Relaxed structures from a DFT study of a vacancy of O at the 180° domain wall on (010) in polar orthorhombic (Pca21) HfO2

They can include metastable forms and reference structures, such as a clean host or a free molecule. Learned potentials proposed many of the starting structures, and made any amorphous part.

The defect with the wall at one place (Hf72O143, charge +2), relaxed in r2SCAN+rVV10:
215
Lattice="5.0761 5.1789 0 -5.0761 5.1789 0 -0.0003 0.0001 44.8924" pbc="T T T"
O -1.304 1.516 0.008
O 1.222 3.752 0.006
O -1.317 4.011 -0.003
O 3.759 4.011 -0.003
O -3.84 6.247 0.002
O 1.236 6.247 0.002
O -1.304 6.695 0.008
O 1.222 8.931 0.006
Hf 0.034 2.497 1.208
Hf -2.509 5.256 1.207
Hf 2.567 5.256 1.207
Hf 0.034 7.676 1.208
O 1.774 1.861 2.209
O -0.762 5.882 2.207
O 4.315 5.882 2.206
O 1.774 7.04 2.209
O -0.86 3.325 2.811
O -3.397 4.417 2.811
O 1.679 4.417 2.811
O -0.86 8.504 2.811
Hf 2.474 2.731 3.85
Hf -0.065 5.011 3.848
Hf -0.064 10.189 3.847
Hf -2.602 2.731 3.85
O -1.326 1.364 4.813
O -3.863 6.373 4.813
O 1.213 6.373 4.813
O -1.326 6.543 4.813
O 1.223 3.792 5.215
O -1.315 3.945 5.215
O 3.762 3.945 5.215
O 1.223 8.971 5.215
Hf -0.053 2.407 6.151
Hf -2.592 5.327 6.152
Hf 2.485 5.327 6.152
Hf -0.053 7.586 6.151
O 1.79 1.892 7.136
O -0.748 5.84 7.136
O 4.329 5.839 7.135
O 1.79 7.071 7.135
O -0.743 3.24 7.87
O -3.28 4.488 7.87
O 1.797 4.489 7.871
O -0.742 8.419 7.87
Hf -2.595 2.74 8.808
Hf 2.482 2.74 8.809
Hf -0.056 4.987 8.807
Hf -0.057 10.165 8.807
O -3.873 6.389 9.772
O 1.202 6.389 9.771
O -1.336 6.514 9.774
O 3.74 6.513 9.771
O 1.221 3.794 10.204
O -1.317 3.929 10.203
O 3.76 3.928 10.205
O 1.221 8.974 10.204
Hf -0.062 2.396 11.097
Hf -2.598 5.324 11.098
Hf 2.477 5.325 11.1
Hf -0.058 7.575 11.1
O 1.78 1.878 12.108
O -0.752 5.837 12.106
O 4.326 5.835 12.104
O 1.792 7.065 12.1
O -0.723 3.227 12.842
O -3.26 4.489 12.846
O 1.815 4.488 12.845
O -0.72 8.409 12.845
Hf -2.578 2.735 13.759
Hf 2.495 2.734 13.754
Hf -0.044 4.979 13.758
Hf -0.034 10.163 13.755
O 1.208 6.384 14.735
O -1.335 6.513 14.746
O 3.752 6.51 14.747
O -3.855 6.378 14.768
O 1.244 3.771 15.177
O -1.299 3.934 15.165
O 3.783 3.931 15.165
O 1.246 8.963 15.181
Hf 2.496 5.308 16.042
Hf -0.057 7.58 16.042
Hf -0.051 2.384 16.063
Hf -2.585 5.312 16.065
O 4.303 5.841 17.112
O -0.773 5.87 17.078
O 1.737 7.019 17.077
O 1.721 1.819 17.19
O -0.739 3.25 17.759
O -3.24 4.489 17.834
O 1.846 4.458 17.781
O -0.693 8.441 17.814
Hf -2.57 2.683 18.672
Hf 2.572 2.724 18.742
Hf 0.032 4.992 18.661
Hf 0.023 10.175 18.745
O -1.293 1.362 19.709
O -1.272 6.505 19.735
O 1.258 6.304 19.764
O -1.245 3.932 20.022
O 1.274 3.704 20.094
O 3.828 3.974 20.135
O -3.804 6.344 20.093
O 1.292 8.852 20.1
Hf -0.15 2.474 21.002
Hf -2.467 5.129 21.041
Hf 2.511 5.287 21.087
Hf -0.044 7.587 21.085
O 4.289 5.98 22.102
O 1.675 6.943 22.149
O -1.017 6.031 22.195
O -0.946 3.416 22.606
O 1.626 4.17 22.604
O -3.406 4.532 22.686
O -0.826 8.557 22.722
Hf -2.614 2.772 23.763
Hf -0.051 5.055 23.763
Hf -0.047 10.26 23.76
Hf 2.605 2.846 23.919
O -3.773 6.47 24.541
O -1.28 1.464 24.7
O 1.269 6.381 24.702
O -1.231 6.624 24.767
O -1.318 4.038 25.026
O 1.223 3.864 25.095
O 3.75 4.033 25.103
O 1.211 9.016 25.065
Hf -0.058 2.5 26.11
Hf -2.578 5.367 26.113
Hf 2.483 5.384 26.151
Hf -0.012 7.656 26.161
O 1.728 1.909 27.013
O -0.829 5.942 27.106
O 4.283 5.946 27.058
O 1.728 7.076 27.096
O -0.849 3.366 27.672
O -3.378 4.482 27.675
O 1.702 4.483 27.708
O -0.845 8.541 27.694
Hf -2.573 2.738 28.786
Hf 2.491 2.717 28.759
Hf -0.041 5.112 28.784
Hf -0.049 10.287 28.765
O -1.249 1.512 29.813
O -3.786 6.315 29.8
O 1.282 6.326 29.838
O -1.259 6.693 29.829
O 1.096 3.648 29.936
O -1.44 4.174 29.937
O 3.629 4.168 29.932
O 1.094 8.844 29.931
Hf -0.213 2.659 31.209
Hf -2.754 5.173 31.205
Hf 2.327 5.155 31.206
Hf -0.206 7.838 31.202
O -1.828 3.465 32.196
O 3.259 3.464 32.204
O 0.716 4.351 32.201
O 0.717 9.534 32.198
O 1.02 1.679 32.524
O -1.526 6.128 32.539
O 3.555 6.135 32.528
O 1.008 6.864 32.541
Hf -0.033 0.156 33.776
Hf -0.03 5.338 33.779
Hf -2.565 7.65 33.776
Hf 2.507 7.653 33.775
O 1.201 3.768 34.729
O -1.337 4.036 34.73
O 3.74 4.036 34.732
O 1.2 8.948 34.729
O -1.323 1.41 35.061
O -3.861 6.393 35.06
O 1.217 6.395 35.068
O -1.323 6.589 35.067
Hf -0.065 2.764 36.109
Hf -2.604 5.036 36.109
Hf 2.472 5.035 36.109
Hf -0.064 7.944 36.111
O -1.888 3.289 37.043
O 3.189 3.289 37.045
O 0.651 4.508 37.044
O 0.652 9.688 37.044
O 0.691 1.9 37.737
O -1.847 5.894 37.739
O 3.23 5.896 37.738
O 0.69 7.079 37.74
Hf -0.037 0.173 38.76
Hf -0.037 5.351 38.76
Hf -2.575 7.619 38.759
Hf 2.501 7.62 38.759
O 1.216 3.81 39.688
O -1.322 3.979 39.688
O 3.755 3.979 39.688
O 1.216 8.989 39.688
O -1.302 1.392 40.082
O -3.839 6.397 40.082
O 1.237 6.397 40.082
O -1.302 6.571 40.082
Hf -0.029 2.75 41.068
Hf -2.568 5.034 41.066
Hf 2.509 5.034 41.066
Hf -0.029 7.929 41.068
O -1.779 3.34 42.086
O -4.315 4.444 42.086
O 0.761 4.444 42.086
O -1.779 8.518 42.086
O 0.685 1.88 42.694
O -1.851 5.902 42.692
O 3.225 5.902 42.692
O 0.685 7.059 42.694
Hf 2.431 2.506 43.71
Hf -0.112 5.265 43.709
Hf 4.965 5.265 43.709
Hf 2.431 7.685 43.71
